Relaxed structures from a DFT study of the aqueous cleavage of the Ti-N bond of Ti(OH)3-NHTi(OH)3 (a cluster model of the oxidised surface of a nitride of Ti) by two HF; 3 further explicit waters, its parts already together

They can include metastable forms and fragments. Learned potentials proposed many of the starting structures.

The reactants' complex (2 F, 15 H, 1 N, 9 O and 2 Ti atoms, singlet), relaxed in B3LYP-D4 in a continuum of water:
29
pbc="F F F"
O 0.09 -1.861 2.031
Ti -0.789 -0.315 1.831
O -2.128 1.414 1.218
O 0.569 0.856 1.568
N -1.569 -0.915 -0.029
Ti -0.503 -0.211 -1.698
O -1.172 1.618 -1.302
O -1.301 -0.575 -3.075
O 1.406 0.676 -1.877
F 1.966 -2.542 0.414
F 0.558 3.278 -1.32
O 0.638 -1.926 -1.564
O -1.721 -0.24 3.415
O 2.777 -0.101 0.251
H 0.833 -2.195 1.444
H -2.025 2.202 1.774
H 1.444 0.559 1.217
H -2.542 -0.601 -0.111
H -1.896 1.908 -1.879
H -1.841 1.678 0.305
H 1.39 1.655 -1.84
H 2.613 -1.08 0.354
H -0.233 2.615 -1.286
H 0.3 -2.723 -2.001
H 1.194 -2.219 -0.745
H -2.214 0.541 3.711
H -1.596 -1.938 -0.067
H 3.723 0.051 0.4
H 2.027 0.391 -1.139

The products' complex (2 F, 15 H, 1 N, 9 O and 2 Ti atoms, singlet), relaxed in B3LYP-D4 in a continuum of water:
29
pbc="F F F"
O -0.468 -0.024 3.088
Ti 0.145 -0.657 1.454
O -0.168 1.237 0.614
O 1.791 -0.668 0.195
N 1.323 -2.176 2.477
Ti 0.399 0.517 -2.965
O 1 -0.897 -2.284
O -2.872 -0.692 -0.961
O -1.425 0.511 -2.947
F 1.017 0.724 -4.684
F 0.967 1.915 -1.844
O 3.132 1.623 -0.084
O -1.004 -1.621 0.764
O -2.712 1.78 0.213
H -1.29 -0.357 3.48
H 0.779 -2.676 3.186
H 0.277 1.491 -0.22
H 1.696 -2.876 1.829
H 2.126 -1.761 2.958
H -1.134 1.502 0.513
H 2.371 0.146 0.174
H -2.243 -1.144 -0.343
H 4.012 1.545 -0.483
H 2.548 1.919 -0.809
H -3.232 1.845 1.029
H -1.972 -0.01 -2.31
H -2.959 0.913 -0.189
H -3.622 -1.294 -1.082
H 1.516 -0.817 -0.767

An intermediate (2 F, 15 H, 1 N, 9 O and 2 Ti atoms, singlet), relaxed in B3LYP-D4 in a continuum of water:
29
pbc="F F F"
O -0.149 -1.782 1.815
Ti -1.021 -0.146 1.6
O -0.06 0.892 2.65
O -2.188 -1.17 0.036
N -0.333 0.861 -0.075
Ti 1.715 0.547 -0.649
O 1.168 -1.502 -0.615
O 1.892 2.649 2.645
O 1.802 0.698 -2.297
F 2.013 2.307 -0.011
F 3.313 -0.047 0.101
O -0.454 0.228 -3.78
O -2.701 0.031 2.35
O -0.926 -1.89 -2.211
H 0.502 -1.863 2.531
H -0.41 1.869 0.09
H -1.776 -1.503 -0.806
H -0.918 0.664 -0.892
H 0.446 -1.74 -1.261
H 0.697 1.548 2.726
H -2.758 -1.882 0.368
H 2.713 2.338 3.058
H 0.836 -1.808 0.263
H -1.078 0.957 -3.644
H 0.362 0.49 -3.285
H -2.783 0.493 3.2
H -0.847 -1.144 -2.869
H 2.054 2.602 1.675
H -1.112 -2.698 -2.713

An intermediate (2 F, 15 H, 1 N, 9 O and 2 Ti atoms, singlet), relaxed in B3LYP-D4 in a continuum of water:
29
pbc="F F F"
O 1.171 2.122 -1.089
Ti 1.945 0.746 -0.229
O 1.5 -0.682 -1.237
O 2.719 -0.662 1.338
N 0.608 0.983 1.359
Ti -0.918 -0.483 1.539
O -1.391 -3.074 -1.49
O -1.929 -2.196 0.885
O -1.836 0.096 2.765
F -0.832 -0.701 -2.315
F 0.397 -1.608 2.285
O -1.677 0.297 -0.191
O 3.737 1.205 -0.295
O -1.429 2.938 -0.704
H 0.26 2.497 -1.042
H 0.151 1.895 1.276
H 3.387 -1.284 1.01
H 1.106 1.005 2.255
H -2.171 -3.421 -1.95
H 0.627 -0.689 -1.734
H 2.004 -1.203 1.742
H -1.736 -2.587 -0.035
H -1.191 -2.194 -1.92
H -1.674 1.28 -0.321
H -1.354 -0.106 -1.078
H 4.016 1.904 -0.909
H -1.54 3.574 0.021
H -1.987 -2.939 1.507
H -1.96 3.287 -1.438
